Relaxed structures from a DFT study of gaseous GaMe2(NMe2); name: (dimethylamido)dimethylgallium

They can include metastable forms and fragments. An ion may have rearranged or come apart. Learned potentials proposed many of the starting structures.

The cation of GaMe2(NMe2) (4 C, 1 Ga, 12 H and 1 N atoms, charge +1, doublet), relaxed in ωB97X-D3(BJ):
18
pbc="F F F"
Ga -0.858 -0.558 0.494
C -0.324 -2.403 0.687
H 0.519 -2.491 1.391
H -1.158 -3.004 1.076
H -0.008 -2.828 -0.279
C -2.277 0.71 0.817
H -1.914 1.572 1.398
H -2.685 1.086 -0.135
H -3.096 0.234 1.375
C 0.595 1.842 -0.751
N 0.689 0.449 -0.398
C 1.939 -0.192 -0.713
H 1.003 2.015 -1.761
H 1.22 2.426 -0.047
H -0.44 2.199 -0.685
H 2.024 -1.163 -0.211
H 2.79 0.459 -0.45
H 1.983 -0.353 -1.808

The anion of GaMe2(NMe2) (4 C, 1 Ga, 12 H and 1 N atoms, charge -1, doublet), relaxed in ωB97X-D3(BJ):
18
pbc="F F F"
Ga 0.139 -0.877 -0.564
C 1.993 -0.555 -1.32
H 2.796 -0.782 -0.599
H 2.159 -1.184 -2.212
H 2.095 0.505 -1.624
C -1.332 -0.682 -1.946
H -1.117 -1.312 -2.827
H -2.323 -0.976 -1.561
H -1.393 0.371 -2.282
C -1.488 0.55 1.379
N -0.17 0.449 0.812
C 0.842 0.64 1.816
H -2.255 0.398 0.601
H -1.669 1.553 1.831
H -1.686 -0.198 2.186
H 0.789 -0.102 2.651
H 1.847 0.554 1.371
H 0.772 1.647 2.288
